Relaxed point defects in W4Se11In3 (P-3)

Each is one defect in a periodic cell, named by the atoms that it adds and removes. Nearby atoms may have rearranged, and its site needn't be the most stable one. Unless it was free, the lattice is the bulk crystal's, which may come from another functional.

In in place of one W atom (In19Se66W23, charge -3, atomic moments summing to 1.3 μB), relaxed in r2SCAN+rVV10:
108
Lattice="10.014 5.7816 0 0 11.5631 0 0 0 22.3071" pbc="T T T"
Se 0.043 3.815 1.64
Se 3.343 4.021 1.593
Se 8.26 6.694 1.574
Se 1.654 6.815 1.572
Se 4.993 6.812 1.577
Se 6.728 9.599 1.577
Se 3.33 9.662 1.617
Se 1.51 12.428 1.594
Se 5.128 12.438 1.584
Se 8.386 12.482 1.574
Se 6.636 15.388 1.617
Se 9.945 15.376 1.574
W 9.987 13.479 3.247
W 5.049 4.945 3.253
W 1.655 4.967 3.252
W 9.857 7.626 3.253
W 3.319 7.741 3.251
W 6.659 7.714 3.251
W 1.572 10.487 3.25
W 5.086 10.487 3.255
W 8.364 10.578 3.252
In 3.347 13.475 3.271
W 6.79 13.453 3.252
W 8.3 16.349 3.251
Se 1.494 0.862 4.913
Se 0.043 3.816 4.871
Se 3.349 4.035 4.919
Se 8.256 6.688 4.929
Se 1.649 6.813 4.927
Se 4.99 6.819 4.924
Se 6.736 9.596 4.928
Se 3.328 9.66 4.893
Se 5.137 12.426 4.93
Se 8.388 12.488 4.923
Se 6.64 15.388 4.893
Se 9.95 15.373 4.924
Se 2.13 3.992 8.353
Se 5.498 5.883 8.358
Se 2.167 7.859 8.366
Se 8.848 7.851 8.351
Se 5.469 9.771 8.366
Se 2.17 11.666 8.364
Se 8.836 11.667 8.381
Se 5.511 13.625 8.35
Se 8.804 15.552 8.372
In 3.273 2.064 9.703
In 3.265 5.911 9.726
In 9.95 5.914 9.728
In 6.61 7.834 9.703
In 6.598 11.693 9.743
In 9.945 13.622 9.719
In 6.594 3.974 9.774
In 3.27 9.768 9.785
In 9.95 9.755 9.776
In 0.076 3.718 12.544
In 3.421 5.642 12.503
In 0.074 7.581 12.488
In 6.754 7.58 12.476
In 0.08 11.428 12.507
In 6.757 11.423 12.521
In 3.422 13.358 12.475
In 6.75 15.275 12.543
In 3.41 9.503 12.553
Se 1.216 1.784 13.899
Se 4.512 3.71 13.909
Se 1.193 5.671 13.894
Se 7.862 5.671 13.892
Se 4.55 7.563 13.898
Se 1.171 9.493 13.915
Se 7.854 9.484 13.914
Se 4.528 11.454 13.906
Se 7.886 13.345 13.912
Se 0.001 1.923 17.427
Se 1.682 4.805 17.429
Se 5.014 4.82 17.428
Se 0.006 7.704 17.417
Se 3.336 7.706 17.425
Se 6.682 7.705 17.417
Se 1.679 10.606 17.427
Se 5.016 10.591 17.43
Se 8.354 10.604 17.426
Se 3.344 13.486 17.426
Se 6.671 13.486 17.428
Se 8.355 16.37 17.427
W 3.349 3.849 19.082
W 0.008 3.851 19.076
W 1.673 6.736 19.074
W 5.013 6.745 19.074
W 8.35 6.739 19.074
W 0.011 9.631 19.074
W 3.345 9.633 19.077
W 6.685 9.63 19.075
W 1.674 12.527 19.082
W 5.011 12.52 19.082
W 8.35 12.528 19.075
W 6.683 15.414 19.077
Se 0 1.924 20.733
Se 1.676 4.813 20.734
Se 5.016 4.819 20.734
Se 0.007 7.705 20.726
Se 3.34 7.704 20.73
Se 6.682 7.704 20.726
Se 1.676 10.597 20.734
Se 5.016 10.592 20.735
Se 8.353 10.598 20.729
Se 3.344 13.486 20.741
Se 6.68 13.487 20.734
Se 8.354 16.375 20.73

In in place of one W atom (In19Se66W23, charge -2, atomic moments summing to 0.8 μB), relaxed in r2SCAN+rVV10:
108
Lattice="10.014 5.7816 0 0 11.5631 0 0 0 22.3071" pbc="T T T"
Se 3.341 4.026 1.608
Se 8.259 6.694 1.588
Se 1.653 6.818 1.587
Se 4.993 6.812 1.592
Se 6.729 9.601 1.592
Se 3.331 9.662 1.633
Se 1.506 12.427 1.609
Se 5.133 12.436 1.598
Se 8.386 12.484 1.589
Se 6.636 15.388 1.635
Se 9.945 15.378 1.59
Se 0.043 3.815 1.655
W 5.048 4.947 3.271
W 1.654 4.969 3.267
W 9.855 7.626 3.269
W 3.319 7.741 3.268
W 6.66 7.715 3.266
W 1.574 10.488 3.267
W 5.087 10.486 3.272
W 8.366 10.581 3.268
In 3.351 13.474 3.276
W 6.792 13.451 3.27
W 9.986 13.48 3.263
W 8.3 16.351 3.268
Se 1.498 0.867 4.929
Se 0.044 3.816 4.885
Se 3.347 4.033 4.932
Se 8.255 6.689 4.945
Se 1.648 6.815 4.942
Se 4.991 6.82 4.942
Se 6.738 9.597 4.942
Se 3.328 9.66 4.91
Se 5.135 12.425 4.946
Se 8.389 12.489 4.942
Se 6.64 15.389 4.909
Se 9.952 15.375 4.938
Se 5.569 5.768 8.35
Se 2.201 3.875 8.355
Se 2.245 7.739 8.374
Se 8.923 7.734 8.359
Se 5.54 9.659 8.351
Se 2.236 11.547 8.358
Se 8.915 11.543 8.371
Se 5.585 13.514 8.351
Se 8.877 15.437 8.37
In 0.006 0.013 9.717
In 3.343 1.941 9.682
In 3.342 5.789 9.716
In 0.001 7.721 9.698
In 6.675 7.722 9.677
In 6.676 11.577 9.712
In 0.01 3.857 9.769
In 6.667 3.866 9.762
In 3.347 9.654 9.766
In 0.004 3.835 12.547
In 3.344 5.759 12.505
In 0.002 7.696 12.479
In 6.679 7.696 12.461
In 3.339 9.62 12.544
In 0.008 11.546 12.507
In 6.682 11.549 12.502
In 3.343 13.477 12.468
In 6.682 15.395 12.542
Se 1.143 1.9 13.885
Se 4.438 3.826 13.887
Se 1.117 5.791 13.882
Se 7.789 5.794 13.874
Se 4.478 7.681 13.877
Se 1.097 9.609 13.891
Se 7.771 9.609 13.88
Se 4.455 11.575 13.88
Se 7.815 13.462 13.89
Se 0.001 1.921 17.425
Se 1.682 4.804 17.425
Se 5.015 4.818 17.425
Se 0.005 7.703 17.415
Se 3.336 7.703 17.423
Se 6.682 7.704 17.415
Se 1.68 10.604 17.426
Se 5.016 10.59 17.426
Se 8.355 10.601 17.424
Se 3.344 13.485 17.423
Se 6.671 13.484 17.426
Se 8.355 16.369 17.423
W 0.008 3.848 19.072
W 3.349 3.848 19.078
W 1.673 6.734 19.07
W 5.012 6.743 19.071
W 8.35 6.737 19.07
W 0.012 9.63 19.07
W 3.345 9.63 19.073
W 6.686 9.629 19.071
W 1.674 12.525 19.078
W 5.011 12.518 19.078
W 8.349 12.526 19.071
W 6.683 15.411 19.073
Se 0.001 1.922 20.73
Se 1.676 4.811 20.73
Se 5.016 4.817 20.73
Se 0.006 7.703 20.722
Se 3.34 7.702 20.726
Se 6.682 7.703 20.722
Se 1.676 10.595 20.73
Se 5.016 10.59 20.73
Se 8.353 10.597 20.726
Se 3.344 13.485 20.737
Se 6.679 13.485 20.73
Se 8.354 16.373 20.726

In in place of one W atom (In19Se66W23, charge -4, atomic moments summing to 0.8 μB), relaxed in r2SCAN+rVV10:
108
Lattice="10.014 5.7816 0 0 11.5631 0 0 0 22.3071" pbc="T T T"
Se 0.041 3.821 1.619
Se 6.635 3.83 1.597
Se 3.339 4.019 1.578
Se 8.261 6.699 1.554
Se 1.654 6.819 1.553
Se 4.992 6.815 1.558
Se 6.727 9.603 1.558
Se 3.329 9.668 1.598
Se 1.512 12.433 1.577
Se 5.123 12.444 1.57
Se 8.385 12.488 1.557
Se 9.942 15.38 1.555
W 8.299 4.792 3.232
W 5.047 4.947 3.233
W 1.652 4.969 3.234
W 9.855 7.635 3.233
W 3.318 7.747 3.231
W 6.661 7.718 3.23
W 1.568 10.49 3.231
W 5.086 10.493 3.235
W 8.364 10.581 3.232
W 6.788 13.46 3.232
W 9.988 13.483 3.228
In 3.343 13.478 3.27
Se 1.487 0.862 4.897
Se 0.041 3.822 4.853
Se 6.638 3.832 4.874
Se 3.345 4.044 4.904
Se 8.257 6.694 4.911
Se 1.65 6.818 4.909
Se 4.99 6.823 4.901
Se 6.734 9.6 4.911
Se 3.326 9.666 4.873
Se 5.142 12.429 4.915
Se 8.387 12.492 4.901
Se 9.946 15.377 4.907
Se 2.036 4.142 8.381
Se 5.39 6.043 8.394
Se 2.059 8.017 8.377
Se 8.767 7.993 8.392
Se 5.396 9.915 8.406
Se 2.087 11.819 8.412
Se 8.738 11.814 8.413
Se 5.411 13.773 8.367
Se 8.703 15.705 8.401
In 3.186 2.228 9.763
In 6.482 4.125 9.816
In 3.149 6.075 9.776
In 9.863 6.053 9.781
In 6.528 7.977 9.756
In 3.184 9.905 9.821
In 9.859 9.912 9.829
In 6.503 11.859 9.8
In 9.843 13.776 9.766
In 3.518 5.47 12.502
In 0.17 7.42 12.491
In 6.837 7.439 12.489
In 0.166 11.283 12.519
In 6.868 11.265 12.529
In 3.532 13.205 12.489
In 6.833 15.109 12.541
In 0.174 3.566 12.556
In 3.494 9.352 12.552
Se 1.315 1.63 13.925
Se 1.292 5.52 13.922
Se 7.94 5.519 13.901
Se 4.627 7.412 13.915
Se 1.257 9.345 13.934
Se 4.63 11.291 13.926
Se 7.982 13.195 13.942
Se 4.612 3.554 13.955
Se 7.956 9.324 13.953
Se 0.003 1.921 17.414
Se 1.684 4.801 17.422
Se 5.015 4.817 17.416
Se 0.008 7.701 17.407
Se 3.338 7.703 17.413
Se 6.684 7.701 17.406
Se 1.68 10.603 17.416
Se 5.019 10.588 17.423
Se 8.355 10.601 17.414
Se 3.346 13.482 17.415
Se 6.673 13.484 17.415
Se 8.357 16.367 17.419
W 0.009 3.847 19.066
W 3.351 3.845 19.073
W 1.675 6.734 19.064
W 5.015 6.742 19.065
W 8.352 6.736 19.064
W 0.014 9.628 19.065
W 3.347 9.63 19.067
W 6.687 9.627 19.066
W 1.676 12.524 19.072
W 5.013 12.517 19.073
W 8.351 12.525 19.065
W 6.684 15.41 19.067
Se 0.002 1.921 20.723
Se 1.678 4.81 20.724
Se 5.017 4.816 20.723
Se 0.008 7.702 20.715
Se 3.342 7.701 20.719
Se 6.684 7.701 20.716
Se 1.677 10.595 20.723
Se 5.017 10.589 20.725
Se 8.355 10.596 20.719
Se 3.345 13.483 20.731
Se 6.681 13.484 20.724
Se 8.356 16.372 20.72

In in place of one Se atom (In19Se65W24, charge +1), relaxed in r2SCAN+rVV10:
108
Lattice="10.014 5.7816 0 0 11.5631 0 0 0 22.3071" pbc="T T T"
Se 1.681 0.987 1.541
Se 0.01 3.873 1.537
Se 3.356 3.874 1.535
Se 6.688 3.873 1.535
Se 1.681 6.748 1.531
Se 5.019 6.761 1.535
Se 8.348 6.765 1.531
Se 0.014 9.651 1.543
Se 3.354 9.652 1.54
Se 6.695 9.654 1.536
Se 5.029 12.545 1.531
Se 8.357 12.542 1.536
W 3.37 1.951 3.18
W 1.683 4.826 3.192
W 5.023 4.837 3.19
W 8.344 4.846 3.184
W 0.018 7.705 3.182
W 3.341 7.709 3.18
W 6.684 7.73 3.191
W 10.005 7.733 3.184
W 1.686 10.621 3.184
W 5.034 10.625 3.183
W 8.359 10.618 3.193
W 6.691 13.512 3.189
Se 1.682 1.018 4.812
Se 0.009 3.871 4.847
Se 3.363 3.872 4.839
Se 6.688 3.873 4.846
Se 1.681 6.744 4.845
Se 5.014 6.765 4.835
Se 8.345 6.763 4.844
Se 3.377 9.637 4.818
Se 6.697 9.656 4.843
Se 5.03 12.545 4.839
Se 8.357 12.546 4.839
Se 10.009 15.419 4.811
In 1.664 10.598 7.068
Se 5.554 5.766 8.356
Se 2.216 3.722 8.477
Se 9.011 7.629 8.528
Se 5.415 9.699 8.515
Se 8.899 11.551 8.467
Se 5.437 13.442 8.477
Se 2.239 7.851 8.579
Se 8.97 15.505 8.597
In 6.656 7.7 9.74
In 6.59 3.858 9.81
In 3.357 5.73 9.778
In 6.667 11.576 9.845
In 3.153 13.185 9.828
In 0.002 3.858 9.871
In 9.986 13.465 9.889
In 3.224 9.889 10.019
In 0.261 11.594 10.013
In 6.679 7.727 12.518
In 3.314 1.922 12.611
In 6.666 3.859 12.592
In 3.317 5.787 12.568
In 6.648 11.579 12.635
In 0.002 3.844 12.656
In 10.007 13.498 12.653
In 3.31 9.679 12.804
In 0.026 11.574 12.797
Se 4.436 3.873 13.932
Se 4.491 7.673 13.941
Se 1.123 5.795 13.981
Se 7.722 5.816 13.958
Se 7.755 9.619 13.954
Se 7.775 13.515 13.976
Se 1.143 1.976 14.079
Se 1.066 9.589 14.121
Se 4.463 11.634 14.068
Se 0 1.928 17.403
Se 1.687 4.81 17.397
Se 5.024 4.828 17.392
Se 0.012 7.709 17.386
Se 3.341 7.711 17.393
Se 6.689 7.71 17.386
Se 1.69 10.616 17.402
Se 5.027 10.59 17.401
Se 8.363 10.609 17.395
Se 3.351 13.492 17.389
Se 6.677 13.49 17.396
Se 8.364 16.375 17.393
W 1.682 0.973 19.046
W 0.013 3.856 19.045
W 3.359 3.855 19.041
W 1.68 6.743 19.039
W 8.353 6.741 19.044
W 5.019 6.751 19.039
W 0.02 9.636 19.04
W 3.353 9.636 19.046
W 6.697 9.634 19.043
W 5.017 12.524 19.043
W 8.358 12.533 19.041
W 6.69 15.419 19.041
Se 0.007 1.929 20.693
Se 1.686 4.817 20.689
Se 5.024 4.824 20.688
Se 0.014 7.71 20.688
Se 3.347 7.708 20.69
Se 6.687 7.709 20.69
Se 1.684 10.605 20.692
Se 5.024 10.597 20.692
Se 8.36 10.606 20.691
Se 3.353 13.494 20.693
Se 6.686 13.492 20.689
Se 8.361 16.377 20.689

In in place of one Se atom (In19Se65W24, charge -1), relaxed in r2SCAN+rVV10:
108
Lattice="10.014 5.7816 0 0 11.5631 0 0 0 22.3071" pbc="T T T"
Se 1.67 0.983 1.588
Se 0.004 3.87 1.583
Se 3.348 3.873 1.583
Se 6.685 3.87 1.587
Se 1.668 6.75 1.585
Se 5.011 6.757 1.58
Se 8.345 6.755 1.584
Se 0.01 9.65 1.589
Se 3.342 9.648 1.582
Se 6.688 9.65 1.581
Se 5.016 12.541 1.577
Se 8.351 12.546 1.586
W 3.355 1.948 3.227
W 1.673 4.824 3.239
W 5.016 4.835 3.237
W 8.351 4.832 3.239
W 0.009 7.721 3.238
W 3.338 7.712 3.226
W 6.676 7.723 3.235
W 10.001 7.732 3.232
W 1.678 10.616 3.237
W 5.019 10.615 3.226
W 8.354 10.617 3.236
W 6.679 13.508 3.235
Se 1.674 1.003 4.866
Se 0.002 3.871 4.898
Se 3.354 3.87 4.888
Se 6.683 3.868 4.897
Se 1.674 6.747 4.893
Se 5.006 6.765 4.885
Se 8.34 6.755 4.89
Se 0.014 9.65 4.893
Se 3.358 9.639 4.876
Se 6.689 9.652 4.882
Se 5.015 12.535 4.884
Se 8.345 12.548 4.886
In 1.957 10.868 7.449
Se 5.543 5.756 8.4
Se 8.787 7.861 8.381
Se 5.68 9.602 8.404
Se 9 11.714 8.408
Se 5.386 13.463 8.431
Se 2.259 3.717 8.455
Se 2.342 7.915 8.58
Se 8.945 15.611 8.556
In 0.01 3.925 9.745
In 6.72 11.613 9.698
In 0.209 0.354 9.777
In 6.597 3.811 9.783
In 3.318 5.731 9.768
In 6.645 7.662 9.826
In 0.057 7.854 9.828
In 3.008 12.924 9.791
In 3.543 9.99 9.918
In 0.003 3.82 12.538
In 6.644 11.546 12.503
In 3.274 13.389 12.533
In 3.335 5.752 12.57
In 9.932 5.779 12.564
In 6.645 7.63 12.602
In 0.015 7.746 12.583
In 6.65 15.384 12.577
In 3.408 9.528 12.675
Se 4.402 3.773 13.893
Se 1.09 5.782 13.907
Se 7.762 9.609 13.873
Se 7.792 13.449 13.907
Se 1.072 1.926 13.974
Se 7.726 5.728 14.012
Se 1.111 9.654 13.964
Se 4.489 11.553 13.984
Se 4.486 7.577 14.065
Se 1.677 4.809 17.393
Se 5.015 4.825 17.388
Se 0.004 7.708 17.385
Se 3.329 7.71 17.399
Se 6.681 7.707 17.386
Se 10.006 7.706 17.396
Se 1.679 10.607 17.397
Se 5.015 10.587 17.398
Se 8.352 10.605 17.391
Se 3.341 13.487 17.384
Se 6.67 13.488 17.391
Se 8.357 16.371 17.397
W 1.672 0.967 19.044
W 0.004 3.852 19.043
W 3.348 3.851 19.039
W 1.669 6.739 19.044
W 5.01 6.747 19.04
W 8.346 6.739 19.045
W 0.012 9.632 19.045
W 3.342 9.635 19.049
W 6.686 9.632 19.044
W 5.009 12.521 19.042
W 8.348 12.53 19.04
W 6.68 15.416 19.041
Se -0.001 1.926 20.695
Se 1.676 4.811 20.692
Se 5.013 4.82 20.69
Se 0.003 7.706 20.693
Se 3.338 7.705 20.695
Se 6.678 7.706 20.693
Se 1.674 10.604 20.697
Se 5.015 10.596 20.695
Se 8.351 10.603 20.692
Se 3.343 13.49 20.692
Se 6.676 13.489 20.691
Se 8.351 16.375 20.693

In in place of one Se atom (In19Se65W24, charge -2, atomic moments summing to 0.9 μB), loosely relaxed in r2SCAN+rVV10:
108
Lattice="10.014 5.7816 0 0 11.5631 0 0 0 22.3071" pbc="T T T"
Se 3.329 3.841 1.626
Se 1.664 6.731 1.635
Se 4.997 6.727 1.622
Se 8.32 6.725 1.609
Se 0 9.64 1.616
Se 3.364 9.607 1.584
Se 6.689 9.624 1.619
Se 10.01 9.655 1.611
Se 5.032 12.507 1.592
Se 8.345 12.535 1.623
Se 6.673 15.414 1.639
Se 1.647 0.973 1.673
W 1.732 10.567 3.231
W 3.389 13.442 3.247
W 1.65 4.799 3.284
W 4.997 4.808 3.28
W 8.344 4.827 3.28
W 3.339 7.707 3.27
W 6.667 7.688 3.266
W 9.932 7.746 3.264
W 5.009 10.587 3.255
W 8.353 10.61 3.267
W 6.668 13.478 3.275
W 10.013 13.496 3.272
Se 3.332 3.805 4.92
Se 1.667 6.737 4.92
Se 4.995 6.74 4.925
Se 8.324 6.737 4.941
Se 3.359 9.637 4.927
Se 6.683 9.628 4.905
Se 9.999 9.641 4.95
Se 0.044 9.663 4.908
Se 5.005 12.482 4.93
Se 8.344 12.538 4.922
Se 6.675 15.408 4.928
In 1.594 1.009 5.255
Se 2.065 11.822 7.698
Se 5.46 9.699 8.426
Se 8.922 11.573 8.394
Se 5.594 13.529 8.384
Se 8.853 15.432 8.384
Se 2.222 3.927 8.517
Se 5.521 5.809 8.478
Se 8.782 7.803 8.457
Se 2.272 7.851 8.5
In 0.131 11.602 9.55
In 3.295 13.325 9.612
In 0.004 7.743 9.739
In 6.678 11.574 9.739
In 6.657 3.884 9.81
In 6.542 7.8 9.836
In 9.987 9.665 9.816
In 3.17 10.042 9.821
In 3.314 5.903 9.883
In 0.122 11.53 12.361
In 3.375 13.435 12.412
In 0.021 7.697 12.516
In 3.514 9.345 12.548
In 6.674 11.523 12.531
In 6.639 7.647 12.615
In 10.012 9.617 12.586
In 6.708 15.364 12.579
In 3.395 5.773 12.672
Se 1.17 1.875 13.835
Se 7.937 5.725 13.826
Se 1.162 9.621 13.825
Se 4.437 11.518 13.843
Se 4.477 3.752 13.92
Se 1.104 5.784 13.939
Se 7.777 9.602 13.933
Se 7.829 13.429 13.919
Se 4.581 7.521 14.217
Se 1.676 4.806 17.42
Se 5.012 4.822 17.414
Se 0.003 7.705 17.41
Se 3.325 7.706 17.427
Se 6.68 7.703 17.409
Se 10.01 7.705 17.414
Se 1.676 10.601 17.416
Se 5.012 10.588 17.415
Se 8.353 10.604 17.418
Se 3.341 13.485 17.409
Se 6.67 13.486 17.416
Se 8.352 16.37 17.416
W 0.003 3.848 19.069
W 3.348 3.848 19.066
W 1.666 6.736 19.071
W 5.009 6.744 19.065
W 8.347 6.737 19.066
W 0.009 9.63 19.066
W 3.341 9.634 19.071
W 6.684 9.63 19.064
W 1.671 12.526 19.065
W 5.008 12.519 19.065
W 8.347 12.528 19.067
W 6.679 15.415 19.066
Se 0 1.921 20.72
Se 1.675 4.808 20.72
Se 5.012 4.817 20.719
Se 0.001 7.706 20.721
Se 3.337 7.703 20.721
Se 6.679 7.704 20.717
Se 1.673 10.601 20.721
Se 5.015 10.592 20.718
Se 8.349 10.598 20.718
Se 3.341 13.484 20.719
Se 6.675 13.488 20.717
Se 8.349 16.374 20.717

W in place of one In atom (In17Se66W25, charge +1, atomic moments summing to 1.7 μB), loosely relaxed in r2SCAN+rVV10:
108
Lattice="10.014 5.7816 0 0 11.5631 0 0 0 22.3071" pbc="T T T"
Se 0.019 3.856 1.616
Se 3.361 3.857 1.616
Se 1.686 6.743 1.616
Se 8.363 6.744 1.616
Se 5.022 6.751 1.616
Se 0.022 9.639 1.617
Se 3.356 9.639 1.616
Se 6.698 9.639 1.615
Se 1.686 12.532 1.617
Se 5.024 12.526 1.616
Se 8.361 12.532 1.615
Se 6.694 15.421 1.617
W 0.014 1.931 3.268
W 1.689 4.816 3.269
W 5.027 4.824 3.269
W 0.019 7.711 3.266
W 3.351 7.713 3.268
W 6.694 7.712 3.265
W 1.69 10.605 3.268
W 5.026 10.597 3.268
W 8.366 10.605 3.267
W 3.357 13.494 3.267
W 6.69 13.494 3.268
W 8.364 16.379 3.269
Se 1.686 0.973 4.914
Se 0.018 3.856 4.922
Se 3.365 3.857 4.917
Se 1.684 6.739 4.915
Se 8.359 6.741 4.914
Se 5.022 6.756 4.913
Se 0.027 9.637 4.915
Se 3.356 9.639 4.922
Se 6.705 9.638 4.914
Se 5.023 12.521 4.914
Se 8.36 12.536 4.913
Se 6.695 15.42 4.922
Se 5.452 9.677 8.344
Se 2.119 3.868 8.422
Se 5.492 5.772 8.418
Se 2.154 7.742 8.418
Se 8.865 7.699 8.434
Se 8.835 11.51 8.393
Se 2.114 11.577 8.442
Se 5.483 13.526 8.392
Se 8.778 15.397 8.408
W 9.908 5.741 9.326
In 3.295 2.014 9.834
In 3.256 5.796 9.788
In 6.508 7.755 9.783
In 6.592 11.577 9.754
In 9.964 13.412 9.813
In 6.516 3.869 9.885
In 3.31 9.594 9.857
In 9.979 9.691 9.899
In 9.92 5.769 12.131
In 3.272 1.933 12.608
In 3.25 5.778 12.587
In 6.578 7.733 12.563
In 3.272 9.638 12.639
In 6.588 11.566 12.551
In 9.918 13.47 12.588
In 6.574 3.842 12.663
In 9.92 9.649 12.676
Se 0.977 1.796 13.781
Se 7.827 5.812 13.77
Se 0.946 9.74 13.769
Se 4.336 3.864 13.997
Se 1.041 5.811 13.988
Se 4.385 7.692 13.956
Se 7.662 9.644 13.955
Se 4.387 11.582 13.959
Se 7.713 13.465 13.957
Se 0.021 1.922 17.393
Se 1.704 4.803 17.402
Se 5.041 4.821 17.401
Se 0.027 7.703 17.389
Se 3.355 7.702 17.402
Se 6.703 7.703 17.389
Se 1.702 10.597 17.391
Se 5.04 10.585 17.4
Se 8.379 10.601 17.399
Se 3.365 13.484 17.389
Se 6.693 13.484 17.403
Se 8.375 16.369 17.392
W 0.03 3.846 19.046
W 3.373 3.845 19.046
W 1.693 6.735 19.046
W 5.035 6.744 19.046
W 8.372 6.736 19.04
W 0.033 9.629 19.039
W 3.366 9.629 19.046
W 6.711 9.627 19.044
W 1.696 12.523 19.04
W 5.031 12.516 19.045
W 8.373 12.525 19.045
W 6.706 15.413 19.046
Se 0.025 1.918 20.694
Se 1.7 4.808 20.697
Se 5.038 4.816 20.698
Se 0.027 7.705 20.695
Se 3.362 7.702 20.697
Se 6.706 7.702 20.695
Se 1.697 10.597 20.693
Se 5.038 10.589 20.696
Se 8.376 10.597 20.696
Se 3.364 13.482 20.695
Se 6.7 13.484 20.697
Se 8.377 16.374 20.693

W in place of one In atom (In17Se66W25, charge -1), relaxed in r2SCAN+rVV10:
108
Lattice="10.014 5.7816 0 0 11.5631 0 0 0 22.3071" pbc="T T T"
Se 1.66 0.967 1.622
Se 3.337 3.856 1.621
Se 6.673 3.856 1.622
Se 1.662 6.743 1.623
Se 8.338 6.742 1.623
Se 4.999 6.75 1.623
Se 3.332 9.636 1.622
Se 6.676 9.636 1.622
Se 10.009 9.637 1.623
Se 5.001 12.523 1.621
Se 8.338 12.531 1.624
Se 10.013 15.418 1.623
W 3.332 1.928 3.27
W 1.664 4.814 3.275
W 5.006 4.823 3.272
W 3.327 7.711 3.276
W 6.67 7.71 3.274
W 10.003 7.712 3.274
W 1.667 10.603 3.275
W 5.002 10.594 3.272
W 8.342 10.604 3.276
W 6.665 13.494 3.274
W 10.008 13.492 3.274
W 8.341 16.378 3.276
Se 1.66 0.972 4.923
Se 3.344 3.855 4.92
Se 6.67 3.855 4.932
Se 1.66 6.737 4.926
Se 8.336 6.739 4.926
Se 4.998 6.753 4.924
Se 0.005 9.637 4.926
Se 3.334 9.637 4.933
Se 6.678 9.637 4.925
Se 10.01 9.636 4.933
Se 4.997 12.517 4.921
Se 8.333 12.536 4.924
Se 2.241 3.866 8.344
Se 5.585 13.506 8.332
Se 2.281 7.751 8.4
Se 2.222 11.547 8.37
Se 8.939 11.519 8.382
Se 8.84 15.447 8.408
Se 5.568 5.769 8.463
Se 8.949 7.71 8.484
Se 5.544 9.674 8.489
W 3.35 13.483 9.227
In 0.012 7.723 9.686
In 3.319 5.795 9.828
In 6.687 7.717 9.777
In 6.72 11.614 9.811
In 0.054 3.865 9.857
In 3.315 9.668 9.89
In 0.023 11.519 9.854
In 6.65 15.396 9.875
In 3.334 13.466 11.917
In 0 7.703 12.484
In 0.031 3.833 12.636
In 3.347 5.766 12.616
In 6.675 7.706 12.553
In 6.654 11.585 12.595
In 10.013 17.33 12.641
In 6.66 3.857 12.655
In 3.335 9.634 12.668
Se 1.297 1.901 13.79
Se 4.35 3.699 13.786
Se 4.362 11.722 13.79
Se 1.096 5.825 13.943
Se 7.774 9.632 13.932
Se 7.839 13.483 13.945
Se 7.765 5.824 13.997
Se 4.493 7.691 13.987
Se 1.078 9.579 13.973
Se 1.677 4.807 17.385
Se 5.012 4.82 17.375
Se 0.002 7.706 17.378
Se 3.328 7.706 17.386
Se 6.679 7.707 17.373
Se 10.011 7.706 17.376
Se 1.676 10.607 17.386
Se 5.012 10.592 17.376
Se 8.352 10.607 17.384
Se 3.34 13.488 17.374
Se 6.668 13.487 17.385
Se 8.355 16.368 17.387
W 1.671 0.967 19.033
W 0.003 3.85 19.033
W 3.348 3.85 19.031
W 1.667 6.738 19.035
W 5.009 6.745 19.029
W 8.347 6.741 19.029
W 0.01 9.631 19.035
W 3.343 9.634 19.034
W 6.682 9.633 19.029
W 5.006 12.52 19.032
W 8.347 12.53 19.034
W 6.677 15.415 19.033
Se 1.674 4.81 20.684
Se 5.011 4.82 20.683
Se 0.002 7.706 20.687
Se 3.339 7.705 20.683
Se 6.679 7.706 20.68
Se 10.012 7.706 20.684
Se 1.675 10.602 20.685
Se 5.013 10.594 20.684
Se 8.348 10.599 20.683
Se 3.341 13.488 20.684
Se 6.673 13.489 20.685
Se 8.349 16.377 20.683
